Relaxed structures from a DFT study of interstitial Ir in SiC (P63mc)

They can include metastable forms and reference structures, such as a clean host or a free molecule. Learned potentials proposed many of the starting structures, and made any amorphous part.

A periodic cell (C80IrSi80, charge -1), relaxed in HSE06:
161
Lattice="-6.1558 10.6622 0 7.6948 -2.6655 -10.0772 -12.3116 -5.3311 0" pbc="T T T"
Si -6.128 -5.352 -10.075
Si 4.55 -2.676 -10.071
Si -1.515 -2.613 -10.07
Si -9.235 0.039 -10.074
Si -4.56 2.665 -10.067
Si -3.08 5.325 -10.073
Si -0.04 5.279 -10.071
Si 1.207 7.806 -10.012
Ir -9.472 3.417 -8.98
C -6.188 -5.318 -8.191
C -3.011 -5.197 -8.155
C -7.693 -2.664 -8.191
C -4.624 -2.656 -8.191
C 1.518 -2.657 -8.189
C 4.549 -2.682 -8.182
C -1.531 -2.626 -8.182
C -9.235 -0.03 -8.19
C -6.147 -0.008 -8.189
C -3.078 -0.003 -8.187
C 0.004 0.013 -8.192
C 3.072 0.001 -8.191
C -1.537 2.643 -8.187
C -7.544 2.659 -8.153
C -4.577 2.657 -8.178
C 1.541 2.666 -8.19
C -3.083 5.323 -8.182
C -0.045 5.282 -8.182
C -6.124 5.353 -8.191
C -10.985 2.544 -7.987
Si -6.16 -3.548 -7.562
Si -3.074 -3.508 -7.55
Si -0.01 -3.537 -7.557
Si -7.689 -0.894 -7.561
Si -4.619 -0.892 -7.561
Si -1.532 -0.87 -7.555
Si 1.534 -0.883 -7.562
Si 4.603 -0.903 -7.562
Si 0.008 1.779 -7.559
Si 3.081 1.78 -7.565
Si -4.61 4.434 -7.554
Si -1.56 4.409 -7.551
Si 1.523 4.442 -7.56
Si -3.12 7.103 -7.552
Si -4.692 -6.176 -7.497
Si -9.231 1.694 -7.496
Si -6.112 1.762 -7.547
Si -3.063 1.765 -7.55
Si -7.631 4.482 -7.518
Si -0.119 7.04 -7.502
C -7.69 -6.232 -5.672
C -9.232 -3.552 -5.675
C -6.157 -3.556 -5.665
C -3.082 -3.534 -5.655
C -10.779 -0.875 -5.671
C -7.696 -0.887 -5.665
C -4.621 -0.892 -5.665
C -1.54 -0.882 -5.665
C 1.536 -0.887 -5.669
C -3.074 1.769 -5.657
C 0.002 1.779 -5.667
C -4.621 4.438 -5.656
C -1.553 4.427 -5.655
C -6.166 7.111 -5.66
C -3.1 7.102 -5.656
C -12.369 1.745 -5.618
C -9.228 1.775 -5.631
C -6.137 1.768 -5.649
C -10.775 4.449 -5.632
C -7.689 4.448 -5.64
Si 3.087 -0.005 -5.058
Si -10.798 2.652 -5.055
Si 1.541 2.68 -5.057
Si -6.161 -5.332 -5.03
Si -7.696 -2.665 -5.045
Si -4.622 -2.665 -5.036
Si -1.548 -2.659 -5.039
Si -9.236 -0.001 -5.03
Si -6.155 -0.002 -5.036
Si -3.084 -0.006 -5.041
Si -0.002 0.002 -5.041
Si -7.682 2.664 -5.04
Si -4.611 2.661 -5.03
Si -1.54 2.656 -5.035
Si -9.233 5.343 -5.042
Si -6.153 5.336 -5.028
Si -3.086 5.326 -5.032
Si -0.017 5.317 -5.022
Si -4.629 8 -5.038
Si -1.561 7.989 -5.022
C -9.216 -5.34 -3.194
C -7.692 -2.663 -3.159
C -10.772 -2.644 -3.193
C -9.232 0.006 -3.15
C -3.092 -0.008 -3.159
C -0.007 -0.003 -3.157
C -10.779 2.662 -3.155
C -12.308 5.331 -3.15
C -9.232 5.331 -3.152
C -7.705 7.993 -3.156
C -4.623 8 -3.151
C -4.624 -2.668 -3.148
C -12.315 -0.006 -3.141
C -6.161 -0.001 -3.148
C -13.858 2.667 -3.142
C -7.688 2.672 -3.149
C -4.612 2.667 -3.143
C -1.54 2.66 -3.149
C -6.15 5.337 -3.143
C -3.078 5.331 -3.144
Si -10.75 -4.428 -2.563
Si -7.689 -4.437 -2.525
Si -12.307 -1.783 -2.531
Si -9.227 -1.772 -2.525
Si -6.158 -1.776 -2.516
Si -3.086 -1.782 -2.521
Si -13.85 0.89 -2.515
Si -10.774 0.887 -2.52
Si -7.695 0.897 -2.519
Si -4.625 0.888 -2.519
Si -1.553 0.879 -2.534
Si -15.392 3.563 -2.531
Si -12.313 3.555 -2.519
Si -9.236 3.552 -2.528
Si -6.151 3.56 -2.516
Si -3.073 3.553 -2.51
Si -10.768 6.216 -2.518
Si -7.697 6.216 -2.519
Si -4.613 6.227 -2.511
Si -6.17 8.88 -2.532
C -10.395 -4.223 -0.845
C -1.643 0.879 -0.654
C -6.214 8.802 -0.653
C -12.305 -1.765 -0.643
C -6.141 -1.764 -0.623
C -9.156 -1.679 -0.638
C -13.846 0.892 -0.623
C -10.772 0.893 -0.624
C -7.684 0.926 -0.627
C -4.649 0.896 -0.626
C -9.234 3.546 -0.629
C -15.373 3.557 -0.643
C -12.303 3.555 -0.622
C -6.142 3.57 -0.624
C -3.062 3.553 -0.619
C -13.728 6.241 -0.637
C -10.735 6.217 -0.624
C -7.698 6.188 -0.626
C -4.606 6.24 -0.619
C -9.247 8.876 -0.624
Si -10.695 -2.538 -0.082
Si -15.241 5.337 -0.081
Si -7.673 -2.651 -0.004
Si -15.384 0.004 -0.001
Si -12.312 0.003 -0.002
Si -6.171 0.011 0
Si -13.845 2.666 -0.001
Si -10.772 2.663 0
Si -7.682 2.686 -0.003
Si -4.61 2.671 -0.001
Si -9.223 5.313 0
Si -6.142 5.342 0

A periodic cell (C80IrSi80, charge +1), relaxed in HSE06:
161
Lattice="-6.1558 10.6622 0 7.6948 -2.6655 -10.0772 -12.3116 -5.3311 0" pbc="T T T"
Si -3.069 -5.342 -10.058
Si 0.004 -5.331 -10.074
Si -4.618 -2.672 -10.069
Si -1.541 -2.665 -10.073
Si -6.158 0.001 -10.066
Si -3.075 -0.001 -10.072
Si 0.012 0.002 -10.06
Si 6.147 -0.015 -10.062
Si -4.615 2.669 -10.072
Si -1.533 2.675 -10.064
Si 4.612 2.662 -10.071
C 4.536 -2.623 -8.304
C -6.164 -5.337 -8.174
C -3.07 -5.33 -8.175
C -7.699 -2.67 -8.184
C -4.621 -2.669 -8.183
C -1.544 -2.663 -8.189
C 1.523 -2.66 -8.197
C -9.222 -0.007 -8.2
C -6.155 0.001 -8.181
C -3.08 -0.004 -8.187
C 0 0 -8.18
C 3.064 0.007 -8.196
C -10.774 2.691 -8.238
C -7.682 2.676 -8.206
C -4.615 2.668 -8.186
C -1.541 2.666 -8.179
C 1.531 2.657 -8.21
C -6.154 5.334 -8.187
C -3.081 5.334 -8.187
C -0.026 5.32 -8.242
Si -0.085 7.154 -7.77
Si -4.612 -6.216 -7.565
Si -6.161 -3.557 -7.556
Si -0.008 -3.551 -7.562
Si -3.077 -3.548 -7.558
Si -7.69 -0.894 -7.566
Si -4.617 -0.892 -7.557
Si -1.539 -0.888 -7.558
Si 1.534 -0.888 -7.558
Si 4.595 -0.884 -7.576
Si -9.216 1.783 -7.6
Si -6.152 1.78 -7.559
Si -3.08 1.771 -7.561
Si -0.001 1.776 -7.559
Si 3.068 1.778 -7.563
Si -7.687 4.444 -7.556
Si -4.618 4.445 -7.559
Si -1.544 4.439 -7.568
Si 1.538 4.429 -7.601
Si -3.099 7.118 -7.581
C -12.705 1.989 -5.946
Ir -11.136 1.101 -5.769
C -7.718 -6.182 -5.669
C -9.233 -3.563 -5.662
C -6.156 -3.557 -5.663
C -3.068 -3.52 -5.665
C -10.72 -0.996 -5.683
C -7.66 -0.91 -5.669
C -4.615 -0.898 -5.665
C -1.536 -0.883 -5.665
C 1.536 -0.891 -5.663
C -3.092 1.745 -5.668
C -9.106 1.785 -5.681
C -6.131 1.778 -5.661
C 0.002 1.769 -5.66
C -7.685 4.448 -5.658
C -4.621 4.441 -5.666
C -1.604 4.369 -5.658
C -10.736 4.535 -5.657
C -6.175 7.11 -5.667
C -3.14 7.104 -5.671
Si -6.166 -5.317 -5.032
Si -7.689 -2.683 -5.036
Si -4.621 -2.666 -5.04
Si -1.537 -2.649 -5.041
Si -9.129 -0.059 -4.97
Si -6.135 -0.001 -5.041
Si -3.083 -0.019 -5.043
Si -0.001 -0.007 -5.04
Si 3.063 0.011 -5.037
Si -1.57 2.597 -5.035
Si 1.552 2.61 -5.013
Si -7.628 2.683 -5.013
Si -4.603 2.666 -5.043
Si -6.149 5.338 -5.04
Si -3.104 5.33 -5.032
Si -9.19 5.397 -5.034
Si -4.656 7.998 -5.039
Si -1.701 8.078 -5.001
Si -10.48 2.945 -4.825
Si -0.1 4.945 -4.826
C -4.621 -2.67 -3.155
C -6.158 -0.002 -3.159
C -3.084 -0.006 -3.159
C 0.003 -0.003 -3.152
C -4.609 2.67 -3.16
C -6.15 5.333 -3.153
C -7.693 8 -3.155
C -4.618 7.996 -3.15
C -9.23 -5.337 -3.149
C -10.77 -2.678 -3.13
C -7.694 -2.669 -3.149
C -9.217 -0.011 -3.12
C -13.85 2.661 -3.136
C -7.68 2.671 -3.13
C -1.54 2.65 -3.145
C -12.31 5.332 -3.147
C -9.222 5.34 -3.144
C -3.081 5.328 -3.147
C -12.334 -0.063 -3.034
C -10.729 2.714 -3.034
Si -10.766 -4.455 -2.515
Si -7.693 -4.443 -2.516
Si -9.227 -1.795 -2.495
Si -6.154 -1.778 -2.52
Si -3.083 -1.782 -2.533
Si -13.872 0.882 -2.491
Si -10.766 0.883 -2.516
Si -7.678 0.893 -2.5
Si -4.625 0.894 -2.541
Si -1.544 0.875 -2.526
Si -3.076 3.547 -2.514
Si -15.396 3.555 -2.504
Si -12.319 3.572 -2.493
Si -6.139 3.559 -2.515
Si -10.769 6.223 -2.514
Si -7.684 6.226 -2.523
Si -4.619 6.22 -2.517
Si -6.156 8.884 -2.522
Si -12.316 -1.839 -2.442
Si -9.183 3.588 -2.443
C -4.646 0.905 -0.666
C -10.761 -4.443 -0.633
C -12.312 -1.803 -0.576
C -9.234 -1.78 -0.611
C -6.158 -1.775 -0.626
C -13.855 0.889 -0.607
C -10.775 0.885 -0.623
C -7.7 0.893 -0.617
C -1.547 0.886 -0.641
C -15.389 3.555 -0.62
C -12.315 3.555 -0.61
C -9.216 3.564 -0.579
C -6.153 3.556 -0.628
C -3.075 3.551 -0.62
C -13.844 6.222 -0.627
C -10.77 6.218 -0.621
C -7.693 6.213 -0.64
C -4.616 6.217 -0.627
C -9.244 8.885 -0.647
C -6.156 8.884 -0.632
Si -3.119 0.017 -0.074
Si -6.162 0.004 -0.008
Si 0.007 0.01 -0.036
Si -4.622 2.667 -0.009
Si -15.38 5.335 -0.009
Si -6.157 5.327 -0.013
Si -10.774 7.998 -0.005
Si -7.705 7.986 -0.041
Si -4.615 7.994 -0.01

A periodic cell (C80IrSi80, charge +2, net moment 1 μB), relaxed in HSE06:
161
Lattice="-6.1558 10.6622 0 7.6948 -2.6655 -10.0772 -12.3116 -5.3311 0" pbc="T T T"
Si -3.078 -5.33 -10.07
Si -0.002 -5.333 -10.073
Si 7.694 -2.665 -10.075
Si -6.157 -0.002 -10.07
Si -7.699 2.663 -10.071
Si -4.622 2.662 -10.074
Si 3.077 5.33 -10.075
C -6.151 -5.329 -8.176
C -3.079 -5.327 -8.18
C 4.609 -2.797 -8.245
C -7.692 -2.663 -8.177
C -1.509 -2.659 -8.194
C 1.539 -2.682 -8.19
C -4.478 -2.585 -8.248
C -9.237 -0.005 -8.184
C -6.157 -0.005 -8.18
C -3.063 0.024 -8.195
C -0.014 0.004 -8.193
C 2.999 -0.046 -8.244
C -10.778 2.667 -8.184
C -7.701 2.662 -8.185
C -4.629 2.658 -8.188
C -1.562 2.675 -8.196
C 1.421 2.724 -8.248
C -6.16 5.324 -8.187
C -3.091 5.306 -8.192
C -0.008 5.327 -8.196
Si 4.559 -1.127 -7.665
Si 2.842 1.846 -7.667
Si -3.011 -3.552 -7.554
Si 0.008 -3.566 -7.557
Si -5.906 -3.41 -7.628
Si -1.542 -0.884 -7.558
Si 1.492 -0.916 -7.557
Si -4.585 -0.831 -7.553
Si -9.233 1.777 -7.554
Si -6.162 1.779 -7.554
Si -3.086 1.791 -7.558
Si -0.061 1.774 -7.561
Si -7.693 4.437 -7.554
Si -4.628 4.428 -7.557
Si -1.547 4.441 -7.557
Si 1.519 4.474 -7.559
Si -3.111 7.056 -7.559
Si 0.019 7.076 -7.559
Si -4.601 -6.228 -7.532
Si -7.697 -0.872 -7.531
Ir -7.665 -4.425 -6.845
C -3.055 -3.547 -5.665
C -10.772 -0.888 -5.667
C -7.691 -0.873 -5.65
C -4.601 -0.872 -5.664
C -1.538 -0.884 -5.665
C 1.52 -0.9 -5.661
C -12.31 1.779 -5.668
C -9.234 1.777 -5.663
C -6.155 1.78 -5.662
C -3.075 1.785 -5.664
C -0.001 1.78 -5.668
C -10.757 4.439 -5.651
C -7.691 4.441 -5.663
C -4.616 4.442 -5.664
C -1.537 4.445 -5.663
C -6.149 7.103 -5.665
C -3.076 7.105 -5.667
C -7.704 -6.227 -5.633
C -9.245 -3.559 -5.632
C -6.077 -3.508 -5.598
Si -6.082 -5.346 -4.961
Si -1.519 -2.659 -5.04
Si -7.671 -2.594 -4.96
Si -4.552 -2.628 -5.011
Si -9.237 0.009 -5.033
Si -6.142 0.014 -5.033
Si -3.065 0.015 -5.037
Si -0.012 0.003 -5.033
Si 3.007 -0.042 -4.957
Si -10.766 2.659 -5.033
Si -7.693 2.666 -5.039
Si -4.616 2.668 -5.04
Si -1.543 2.672 -5.037
Si 1.516 2.68 -5.035
Si -9.214 5.337 -5.035
Si -6.153 5.329 -5.04
Si -3.079 5.324 -5.038
Si -0.004 5.329 -5.035
Si -4.621 7.982 -5.033
Si -1.538 7.969 -5.034
C -10.769 -2.666 -3.151
C -9.23 -0.001 -3.151
C -6.153 -0.001 -3.151
C -13.851 2.668 -3.152
C -10.772 2.669 -3.152
C -7.697 2.665 -3.155
C -4.618 2.665 -3.152
C -9.233 5.335 -3.154
C -6.156 5.333 -3.153
C -7.685 8.001 -3.157
C -9.242 -5.336 -3.109
C -7.691 -2.662 -3.113
C -4.603 -2.658 -3.138
C -12.308 0.003 -3.147
C -3.071 0.002 -3.15
C 0.001 0.003 -3.146
C -1.538 2.668 -3.148
C -12.308 5.331 -3.114
C -3.078 5.331 -3.149
C -4.614 7.995 -3.146
Si -10.784 -4.438 -2.5
Si -7.696 -4.444 -2.495
Si -12.313 -1.775 -2.521
Si -9.24 -1.769 -2.504
Si -6.141 -1.769 -2.503
Si -3.064 -1.777 -2.524
Si -13.852 0.886 -2.522
Si -10.762 0.895 -2.529
Si -7.691 0.891 -2.522
Si -4.615 0.886 -2.531
Si -1.537 0.892 -2.52
Si -15.392 3.541 -2.5
Si -12.309 3.544 -2.505
Si -9.231 3.557 -2.523
Si -6.162 3.555 -2.535
Si -3.081 3.553 -2.529
Si -10.759 6.227 -2.506
Si -7.697 6.226 -2.534
Si -4.618 6.218 -2.523
Si -6.153 8.886 -2.517
C -10.777 -4.439 -0.613
C -12.314 -1.774 -0.619
C -9.238 -1.775 -0.616
C -6.156 -1.78 -0.617
C -13.851 0.885 -0.62
C -10.751 0.902 -0.644
C -7.688 0.89 -0.628
C -4.618 0.874 -0.638
C -1.541 0.889 -0.619
C -15.39 3.548 -0.613
C -12.315 3.548 -0.618
C -3.092 3.546 -0.627
C -9.234 3.56 -0.63
C -6.169 3.559 -0.641
C -13.855 6.217 -0.614
C -10.779 6.217 -0.621
C -7.712 6.229 -0.647
C -4.619 6.217 -0.621
C -9.233 8.867 -0.64
C -6.155 8.886 -0.621
Si -12.28 0.019 -0.054
Si -3.081 -0.03 -0.056
Si -6.186 5.343 -0.06
Si -9.223 0.004 -0.006
Si -6.158 -0.005 -0.004
Si -10.767 2.674 -0.006
Si -7.702 2.666 -0.009
Si -4.641 2.652 -0.05
Si -1.553 2.673 -0.019
Si -9.241 5.334 -0.008
Si -3.08 5.315 -0.02
Si -10.776 7.988 -0.003
Si -7.695 7.996 -0.011

A periodic cell (C80IrSi80, charge +3), relaxed in HSE06:
161
Lattice="-6.1558 10.6622 0 7.6948 -2.6655 -10.0772 -12.3116 -5.3311 0" pbc="T T T"
Si -3.073 -5.333 -10.074
Si 0 -5.331 -10.073
Si -6.155 0.002 -10.074
Si -7.696 2.665 -10.072
Si -4.62 2.662 -10.074
C 4.613 -2.814 -8.252
C -4.481 -2.589 -8.251
C 1.41 2.734 -8.251
C -6.152 -5.331 -8.178
C -3.078 -5.329 -8.184
C -7.692 -2.664 -8.177
C -1.507 -2.658 -8.194
C 1.55 -2.664 -8.186
C -9.234 -0.004 -8.184
C -6.155 -0.005 -8.183
C -3.056 0.022 -8.195
C 0.008 0.004 -8.188
C 3.078 -0.001 -8.177
C -10.776 2.666 -8.185
C -7.698 2.664 -8.186
C -4.628 2.658 -8.189
C -1.563 2.673 -8.197
C -6.156 5.331 -8.188
C -3.092 5.304 -8.194
C -0.011 5.326 -8.202
Si -5.909 -3.413 -7.654
Si 4.612 -1.168 -7.653
Si 2.835 1.912 -7.652
Si -3.008 -3.556 -7.56
Si 0.012 -3.56 -7.556
Si -1.533 -0.885 -7.557
Si -4.584 -0.829 -7.559
Si -9.227 1.781 -7.553
Si -6.16 1.781 -7.554
Si -3.087 1.789 -7.558
Si -0.065 1.773 -7.559
Si -7.687 4.439 -7.554
Si -4.628 4.427 -7.557
Si -1.549 4.438 -7.558
Si 1.516 4.486 -7.56
Si -3.113 7.051 -7.558
Si 0.028 7.066 -7.56
Si -4.588 -6.234 -7.528
Si -7.692 -0.859 -7.526
Si 1.514 -0.905 -7.526
Ir -7.692 -4.442 -6.891
C -3.073 -3.554 -5.672
C -10.772 -0.888 -5.669
C -4.615 -0.886 -5.67
C -1.54 -0.887 -5.665
C -12.31 1.776 -5.669
C -9.232 1.777 -5.662
C -6.154 1.78 -5.662
C -3.079 1.778 -5.664
C -0.001 1.776 -5.669
C -10.756 4.434 -5.651
C -7.69 4.441 -5.663
C -4.616 4.441 -5.664
C -1.539 4.442 -5.664
C -6.154 7.103 -5.664
C -3.079 7.106 -5.668
C -7.695 -6.218 -5.649
C -9.231 -3.557 -5.647
C -6.157 -3.556 -5.65
C -7.692 -0.871 -5.648
C 1.523 -0.899 -5.646
Si -6.084 -5.373 -4.954
Si -1.528 -2.662 -5.041
Si -7.693 -2.584 -4.952
Si -4.579 -2.645 -5.039
Si -9.239 0.013 -5.029
Si -6.143 0.017 -5.029
Si -3.072 0.007 -5.037
Si -0.018 0.001 -5.028
Si 3.006 -0.043 -4.952
Si -10.763 2.653 -5.03
Si -7.691 2.667 -5.035
Si -4.616 2.668 -5.04
Si -1.547 2.668 -5.038
Si 1.503 2.685 -5.034
Si -9.213 5.331 -5.033
Si -6.152 5.327 -5.038
Si -3.081 5.321 -5.039
Si -0.008 5.326 -5.034
Si -4.625 7.978 -5.027
Si -1.54 7.954 -5.034
C -10.766 -2.669 -3.156
C -4.625 -2.672 -3.165
C -9.229 -0.001 -3.15
C -13.85 2.671 -3.156
C -10.771 2.668 -3.151
C -9.234 5.332 -3.154
C -7.692 7.997 -3.161
C -9.238 -5.335 -3.112
C -7.694 -2.661 -3.113
C -12.307 0.002 -3.148
C -6.151 0.001 -3.147
C -3.078 -0.001 -3.15
C -0.001 0.001 -3.145
C -7.693 2.665 -3.15
C -4.616 2.666 -3.15
C -1.538 2.665 -3.15
C -12.31 5.327 -3.115
C -6.156 5.33 -3.149
C -3.077 5.331 -3.15
C -4.616 7.994 -3.144
Si -10.785 -4.441 -2.502
Si -7.695 -4.443 -2.493
Si -12.313 -1.777 -2.526
Si -9.241 -1.767 -2.502
Si -6.145 -1.767 -2.504
Si -3.075 -1.785 -2.539
Si -13.851 0.886 -2.526
Si -10.761 0.894 -2.528
Si -7.69 0.892 -2.519
Si -4.616 0.891 -2.525
Si -1.54 0.888 -2.523
Si -15.394 3.54 -2.501
Si -12.306 3.54 -2.503
Si -9.228 3.555 -2.52
Si -6.156 3.552 -2.527
Si -3.079 3.553 -2.535
Si -10.761 6.22 -2.509
Si -7.698 6.223 -2.536
Si -4.618 6.217 -2.523
Si -6.158 8.883 -2.518
C -9.24 8.863 -0.652
C -10.775 -4.441 -0.616
C -12.308 -1.776 -0.623
C -9.236 -1.775 -0.617
C -6.153 -1.776 -0.618
C -13.848 0.889 -0.623
C -10.749 0.901 -0.644
C -7.686 0.89 -0.626
C -4.614 0.889 -0.622
C -1.54 0.887 -0.62
C -15.389 3.55 -0.615
C -12.312 3.548 -0.618
C -9.227 3.558 -0.627
C -6.153 3.554 -0.623
C -3.076 3.554 -0.63
C -13.853 6.219 -0.614
C -10.779 6.216 -0.625
C -7.712 6.227 -0.65
C -4.617 6.218 -0.619
C -6.156 8.884 -0.622
Si -12.277 0.019 -0.064
Si -3.08 -0.035 -0.066
Si -6.186 5.345 -0.065
Si -9.22 0.004 -0.006
Si -6.156 0 -0.002
Si -10.762 2.674 -0.007
Si -7.695 2.664 -0.006
Si -4.609 2.67 -0.037
Si -1.545 2.669 -0.036
Si -9.241 5.332 -0.01
Si -3.077 5.322 -0.036
Si -10.778 7.986 -0.005
Si -7.698 7.994 -0.018
Si -4.617 7.999 -0.001
Si -6.153 10.66 -0.001

A periodic cell (C80IrSi80, charge +2, net moment 1 μB), relaxed in HSE06:
161
Lattice="-6.1558 10.6622 0 7.6948 -2.6655 -10.0772 -12.3116 -5.3311 0" pbc="T T T"
Si -3.067 -5.337 -10.062
Si 0.005 -5.331 -10.074
Si -4.618 -2.67 -10.069
Si -1.538 -2.665 -10.073
Si -6.155 0.001 -10.069
Si -3.076 -0.002 -10.071
Si 0.011 -0.001 -10.062
Si 6.148 -0.011 -10.063
Si -4.613 2.668 -10.073
Si -1.535 2.671 -10.068
Si 4.614 2.661 -10.074
C 4.557 -2.635 -8.251
C -10.756 2.694 -8.254
C -0.02 5.303 -8.256
C -6.161 -5.336 -8.173
C -3.068 -5.329 -8.179
C -7.697 -2.671 -8.186
C -4.619 -2.668 -8.185
C -1.542 -2.663 -8.19
C 1.526 -2.661 -8.194
C -9.221 -0.008 -8.201
C -6.153 0.001 -8.184
C -3.079 -0.004 -8.188
C 0.001 -0.002 -8.181
C 3.068 0.004 -8.194
C 1.534 2.648 -8.209
C -7.674 2.677 -8.204
C -4.612 2.666 -8.187
C -1.54 2.662 -8.182
C -6.153 5.333 -8.187
C -3.08 5.332 -8.184
Si -0.042 7.131 -7.83
Si -4.607 -6.209 -7.571
Si -6.157 -3.555 -7.556
Si -0.009 -3.552 -7.561
Si -3.076 -3.546 -7.559
Si -7.682 -0.897 -7.567
Si -4.614 -0.892 -7.557
Si -1.54 -0.889 -7.558
Si 1.534 -0.889 -7.557
Si 4.599 -0.871 -7.566
Si -9.199 1.786 -7.62
Si -6.145 1.777 -7.56
Si -3.08 1.769 -7.561
Si -0.003 1.771 -7.56
Si 3.075 1.775 -7.564
Si -7.685 4.448 -7.558
Si -4.619 4.441 -7.558
Si -1.548 4.432 -7.572
Si 1.546 4.412 -7.622
Si -3.109 7.108 -7.569
Ir -11.196 1.135 -5.854
C -12.734 2.015 -5.89
C -7.728 -6.163 -5.665
C -6.154 -3.557 -5.663
C -9.236 -3.548 -5.665
C -3.071 -3.522 -5.666
C -10.713 -0.957 -5.678
C -7.65 -0.914 -5.671
C -4.613 -0.898 -5.665
C -1.537 -0.881 -5.665
C 1.532 -0.887 -5.661
C -3.094 1.747 -5.668
C -9.135 1.761 -5.676
C -6.137 1.774 -5.663
C 0 1.777 -5.661
C -7.69 4.443 -5.66
C -4.623 4.438 -5.665
C -1.598 4.375 -5.66
C -10.739 4.524 -5.66
C -6.183 7.108 -5.667
C -3.156 7.104 -5.667
Si -6.166 -5.313 -5.027
Si -7.684 -2.683 -5.034
Si -4.62 -2.664 -5.038
Si -1.542 -2.649 -5.041
Si -9.114 -0.067 -4.975
Si -6.129 -0.003 -5.037
Si -3.082 -0.018 -5.041
Si -0.004 -0.004 -5.039
Si 3.051 0.026 -5.034
Si -1.574 2.597 -5.033
Si 1.549 2.615 -5.016
Si -7.627 2.682 -5.015
Si -4.607 2.664 -5.039
Si -6.152 5.335 -5.039
Si -3.109 5.328 -5.027
Si -9.191 5.397 -5.034
Si -4.672 8 -5.037
Si -1.759 8.114 -4.988
Si -10.481 2.941 -4.83
Si -0.098 4.947 -4.83
C -4.62 -2.669 -3.153
C -6.156 -0.002 -3.153
C -3.083 -0.006 -3.156
C 0.001 0 -3.151
C -4.611 2.666 -3.155
C -6.151 5.33 -3.155
C -7.695 7.999 -3.154
C -4.621 7.996 -3.15
C -9.232 -5.331 -3.15
C -10.772 -2.669 -3.137
C -7.694 -2.668 -3.149
C -9.221 -0.008 -3.129
C -13.855 2.665 -3.137
C -7.685 2.668 -3.136
C -1.541 2.652 -3.144
C -12.31 5.333 -3.147
C -9.225 5.338 -3.147
C -3.082 5.327 -3.146
C -12.329 -0.051 -3.049
C -10.736 2.703 -3.05
Si -10.767 -4.45 -2.52
Si -7.693 -4.44 -2.515
Si -9.227 -1.793 -2.498
Si -6.153 -1.779 -2.517
Si -3.084 -1.781 -2.531
Si -13.876 0.883 -2.494
Si -10.762 0.881 -2.506
Si -7.677 0.892 -2.5
Si -4.62 0.89 -2.532
Si -1.546 0.875 -2.525
Si -3.079 3.547 -2.512
Si -15.405 3.561 -2.502
Si -12.32 3.575 -2.496
Si -6.14 3.557 -2.516
Si -10.768 6.225 -2.513
Si -7.685 6.223 -2.528
Si -4.621 6.22 -2.518
Si -6.158 8.885 -2.526
Si -12.318 -1.835 -2.445
Si -9.185 3.586 -2.448
C -10.755 -4.437 -0.639
C -12.312 -1.799 -0.581
C -9.232 -1.778 -0.614
C -6.156 -1.776 -0.623
C -13.854 0.889 -0.612
C -10.773 0.885 -0.622
C -7.697 0.892 -0.618
C -4.635 0.897 -0.646
C -1.545 0.886 -0.635
C -15.388 3.556 -0.619
C -12.314 3.554 -0.614
C -9.219 3.56 -0.585
C -6.153 3.551 -0.628
C -3.075 3.551 -0.619
C -13.842 6.222 -0.627
C -10.768 6.218 -0.621
C -7.692 6.205 -0.645
C -4.616 6.216 -0.628
C -9.241 8.883 -0.641
C -6.154 8.883 -0.636
Si -3.105 0.008 -0.062
Si 0.017 0.012 -0.056
Si -7.701 7.976 -0.06
Si -6.162 0 -0.004
Si -4.62 2.666 -0.006
Si -15.376 5.337 -0.013
Si -6.155 5.322 -0.019
Si -10.775 7.996 -0.003
Si -4.614 7.992 -0.017
